Relaxed point defects in SrAl2O4 (P21)

Each is one defect in a periodic cell, named by the atoms that it adds and removes. Nearby atoms may have rearranged, and its site needn't be the most stable one. Unless it was free, the lattice is the bulk crystal's, which may come from another functional.

One interstitial O atom (Al16O33Sr8, charge -2), loosely relaxed in r2SCAN:
57
Lattice="-4.6544 0 -8.4259 5.6739 0 -8.4329 5.1642 -8.8085 -0.0035" pbc="T T T"
Al 4.603 -7.176 -15.197
Al 2.154 -2.963 -15.098
O 4.01 -5.497 -14.777
O 3.111 -1.54 -14.653
O 5.446 -8.647 -14.508
O 2.122 -4.117 -13.806
O -0.001 -1.951 -12.717
Sr 1.976 -0.052 -12.651
O 6.445 -6.305 -12.642
Sr 4.516 -4.428 -12.584
O 3.999 -8.797 -11.093
Al -0.449 -1.586 -11.055
Al 4.736 -1.586 -11.067
O 3.906 -0.053 -11.09
Al 6.945 -5.931 -10.989
Al 1.858 -5.997 -10.935
O 6.31 -4.327 -10.674
O 3.632 -2.886 -10.686
O 3.582 -5.946 -10.579
O 1.14 -4.418 -10.644
O -1.512 -2.821 -10.471
O 1.091 -1.56 -10.201
Al 4.371 -7.436 -10.066
O 0.929 -7.238 -10.146
O 6.11 -7.128 -9.995
Al 2.025 -3.038 -10.024
Sr 4.639 -4.396 -8.646
O 9.054 -7.697 -8.509
Sr -0.658 -4.57 -8.502
O 3.805 -7.719 -8.432
O 7.299 -3.554 -8.258
O 2.309 -3.418 -8.345
Sr 1.687 -0.022 -8.188
Sr 1.422 -8.584 -8.095
O 0.602 -6.351 -7.127
O 5.136 -2.502 -7.01
Al 4.272 -7.39 -6.765
O 5.314 -5.971 -6.762
O 0.047 -2.848 -6.835
Al 1.793 -3.096 -6.712
O -0.083 -0.058 -6.301
O 7.559 -7.617 -6.233
O 2.54 -1.604 -6.18
Al -0.818 -1.595 -5.963
Al 6.925 -5.925 -5.866
Al 4.263 -1.445 -5.933
O 2.853 -7.252 -5.762
Al 1.603 -6.025 -5.748
O 2.294 -4.419 -5.695
Sr 4.459 -4.517 -4.384
O -0.424 -1.927 -4.279
Sr 1.537 -0.031 -4.338
O 6.338 -6.386 -4.198
O 3.015 -6.011 -2.351
Al 3.836 -7.445 -1.744
O 0.498 -1.564 -1.621
Al 1.512 -2.991 -1.492

One interstitial O atom (Al16O33Sr8), loosely relaxed in r2SCAN:
57
Lattice="-4.6544 0 -8.4259 5.6739 0 -8.4329 5.1642 -8.8085 -0.0035" pbc="T T T"
Al 4.683 -7.453 -15.266
Al 2.363 -3.078 -15.157
O 0.434 -0.014 -14.679
O 3.154 -1.592 -14.612
O 2.747 -4.392 -14.063
O 0.179 -1.988 -12.746
Sr 2.045 -0.086 -12.717
O 6.527 -6.396 -12.561
Sr 4.72 -4.477 -12.549
O -1.149 -0.042 -11.166
O 4.058 -0.017 -11.198
Al -0.369 -1.601 -11.12
Al 4.795 -1.594 -11.131
Al 1.814 -5.988 -10.927
Al 6.986 -6.007 -10.911
O 3.562 -6.022 -10.695
O 1.179 -4.368 -10.698
O 3.691 -2.877 -10.699
O 6.353 -4.39 -10.641
Al 4.382 -7.491 -10.143
O 1.094 -1.57 -10.142
O 6.111 -7.198 -9.99
Al 2.084 -3.014 -10.034
O 0.936 -7.134 -9.937
Sr -0.483 -4.415 -8.685
Sr 4.636 -4.397 -8.72
O 3.867 -7.876 -8.508
O 8.998 -7.867 -8.511
O 2.313 -3.513 -8.366
O 7.56 -3.431 -8.354
Sr 6.673 -8.801 -8.169
Sr -3.605 -0.085 -8.211
O 5.793 -6.121 -7.207
O 0.114 -2.646 -6.979
O 5.294 -2.761 -6.946
Al 3.999 -7.443 -6.825
O -0.072 -5.961 -6.742
Al 1.814 -3.068 -6.747
O 4.478 -5.727 -6.536
O 4.998 -8.711 -6.152
O 2.398 -7.36 -6.175
O 2.661 -1.614 -6.209
O 7.833 -7.351 -5.988
Al -0.779 -1.55 -5.957
Al 4.407 -1.604 -5.981
Al 1.38 -6.005 -5.755
Al 6.782 -6.008 -5.697
O 2.091 -4.413 -5.663
O -0.329 -2 -4.32
Sr 1.565 -0.122 -4.274
O 6.028 -6.385 -4.169
Sr 4.115 -4.483 -4.143
O 3.057 -6.012 -2.251
O 3.184 -2.897 -2.301
Al 3.867 -7.482 -1.701
O 0.597 -1.583 -1.739
Al 1.598 -3.023 -1.599

One interstitial O atom (Al16O33Sr8, charge +2), loosely relaxed in r2SCAN:
57
Lattice="-4.6544 0 -8.4259 5.6739 0 -8.4329 5.1642 -8.8085 -0.0035" pbc="T T T"
Al 4.501 -7.324 -15.325
O 5.41 -8.784 -15.119
Al 2.314 -3.096 -15.147
O 3.101 -1.604 -14.604
O 2.647 -4.451 -14.091
O 0.215 -1.732 -12.786
Sr 2.137 -0.09 -12.786
O 6.372 -6.468 -12.628
Sr 4.493 -4.491 -12.453
Al 7.106 -5.801 -11.207
O 4.053 -0.017 -11.159
O 4.112 -8.752 -11.093
Al 4.801 -1.597 -11.071
Al -0.321 -1.535 -11.122
Al 1.838 -5.975 -10.767
O 1.23 -4.335 -10.682
O 6.359 -4.341 -10.695
O 3.741 -2.865 -10.529
O 3.593 -5.995 -10.432
O 6.429 -7.136 -10.063
O 1.102 -1.572 -10.094
Al 4.437 -7.458 -10.032
Al 2.11 -3.002 -9.955
O 0.833 -7.046 -9.755
O 7.138 -6.764 -8.792
O 8.48 -7.461 -8.745
Sr -0.483 -4.283 -8.705
Sr 4.638 -4.386 -8.582
O 4.209 -7.88 -8.381
O 7.488 -3.378 -8.376
O 2.274 -3.51 -8.276
Sr -3.418 -0.088 -8.218
Sr 1.327 -0.357 -7.927
O 0.114 -2.563 -6.958
O -0.152 -5.93 -6.815
O 5.23 -2.805 -6.841
Al 4.115 -7.371 -6.681
Al 1.776 -3.116 -6.639
O 5.024 -5.897 -6.48
O 2.422 -7.282 -6.259
O 7.607 -7.35 -6.162
O 2.615 -1.652 -6.113
O 4.923 -8.744 -5.951
Al 4.365 -1.527 -6.038
Al -0.843 -1.586 -5.861
Al 1.303 -6.007 -5.813
Al 6.57 -6.042 -5.643
O 2.052 -4.454 -5.565
Sr 4.311 -4.339 -4.315
O -0.434 -2.105 -4.256
Sr 1.581 -0.178 -4.191
O 6.183 -6.482 -3.983
O 3.147 -5.925 -2.609
O 3.198 -2.819 -2.344
Al 3.883 -7.345 -1.938
O 0.666 -1.481 -1.793
Al 1.603 -2.964 -1.64

One interstitial O atom (Al16O33Sr8, charge -1, atomic moments summing to 0.9 μB), loosely relaxed in r2SCAN:
57
Lattice="-4.6544 0 -8.4259 5.6739 0 -8.4329 5.1642 -8.8085 -0.0035" pbc="T T T"
Al 4.595 -7.4 -15.26
Al 2.473 -3.037 -15.133
O 5.522 -8.717 -14.579
O 2.305 -4.324 -13.896
Sr 2.106 -0.048 -12.758
O 0.204 -1.988 -12.73
O 6.513 -6.379 -12.568
Sr 4.545 -4.505 -12.503
O 4.081 -8.803 -11.189
O 9.206 -8.803 -11.178
Al 4.805 -1.565 -11.157
Al -0.331 -1.568 -11.112
Al 6.947 -5.956 -10.921
Al 1.756 -5.994 -10.836
O 3.697 -2.853 -10.752
O 6.338 -4.321 -10.749
O 3.498 -6.021 -10.613
O 1.159 -4.354 -10.621
Al 4.352 -7.47 -10.094
O 1.139 -1.555 -10.145
Al 2.125 -3.011 -10.019
O 6.054 -7.042 -9.879
O 0.868 -7.101 -9.827
Sr -0.568 -4.379 -8.607
Sr 4.792 -4.391 -8.633
O 3.852 -7.95 -8.485
O 8.925 -7.906 -8.486
O 2.501 -3.465 -8.366
O 7.385 -3.518 -8.414
Sr 1.446 -0.053 -8.148
Sr -3.679 -0.038 -8.137
O 0.318 -2.379 -7.226
O 5.361 -2.607 -6.995
Al 4.087 -7.46 -6.809
O 0.001 -6.027 -6.822
Al 1.917 -3.011 -6.788
O 5.075 -6.008 -6.718
O -1.339 -3.551 -6.315
O 2.714 -1.57 -6.171
O -2.591 -1.388 -6.25
O 5.001 -8.785 -6.136
O 2.515 -7.229 -6.124
O 7.691 -7.169 -6.089
Al -0.824 -1.681 -6.009
Al 4.457 -1.555 -5.956
Al 1.386 -5.957 -5.759
Al 6.479 -5.989 -5.666
O 2.097 -4.356 -5.689
O -0.306 -1.968 -4.333
Sr 1.548 -0.124 -4.307
O 5.949 -6.453 -4.051
Sr 4.157 -4.452 -4.13
O 3.189 -2.837 -2.271
O 3.014 -5.997 -2.226
O 0.607 -1.519 -1.759
Al 3.819 -7.469 -1.656
Al 1.571 -2.981 -1.64

One interstitial O atom (Al16O33Sr8, charge +1, atomic moments summing to 0.9 μB), loosely relaxed in r2SCAN:
57
Lattice="-4.6544 0 -8.4259 5.6739 0 -8.4329 5.1642 -8.8085 -0.0035" pbc="T T T"
Al 4.553 -7.367 -15.294
Al 2.327 -3.065 -15.17
O 5.514 -8.743 -14.767
O 3.138 -1.592 -14.623
O 2.641 -4.421 -14.118
O 0.241 -1.905 -12.756
Sr 2.117 -0.1 -12.788
O 6.474 -6.447 -12.573
Sr 4.569 -4.492 -12.538
O 4.111 -8.782 -11.179
O 4.064 -0.003 -11.192
Al 7.093 -5.825 -11.081
Al -0.317 -1.565 -11.127
Al 4.8 -1.586 -11.115
Al 1.805 -5.963 -10.825
O 6.359 -4.311 -10.714
O 1.188 -4.334 -10.646
O 3.723 -2.871 -10.631
O 3.561 -5.989 -10.549
Al 4.314 -7.485 -10.084
O 1.132 -1.538 -10.13
O 6.177 -7.039 -10.006
Al 2.11 -2.994 -9.99
O 0.91 -7.093 -9.822
O 6.659 -6.633 -8.742
Sr -0.528 -4.386 -8.688
O 8.826 -7.746 -8.569
Sr 4.677 -4.377 -8.638
O 4.022 -7.911 -8.449
O 7.5 -3.383 -8.386
O 2.347 -3.451 -8.308
Sr -3.545 -0.069 -8.169
Sr 1.479 -0.254 -8.005
O 0.132 -2.609 -6.985
O 5.263 -2.708 -6.93
Al 4.113 -7.387 -6.763
O -0.131 -5.924 -6.72
Al 1.811 -3.092 -6.677
O 5.03 -5.906 -6.574
O 2.46 -7.277 -6.222
O 4.985 -8.74 -6.066
O 7.645 -7.318 -6.11
O 2.642 -1.627 -6.124
Al 4.391 -1.537 -5.972
Al -0.798 -1.57 -5.927
Al 1.35 -6.004 -5.77
Al 6.566 -6.013 -5.701
O 2.097 -4.434 -5.612
O -0.384 -2.052 -4.303
Sr 4.237 -4.425 -4.227
Sr 1.547 -0.106 -4.221
O 6.095 -6.395 -4.051
O 3.116 -5.971 -2.383
O 3.207 -2.837 -2.32
O 0.64 -1.493 -1.782
Al 3.865 -7.44 -1.738
Al 1.607 -2.952 -1.638
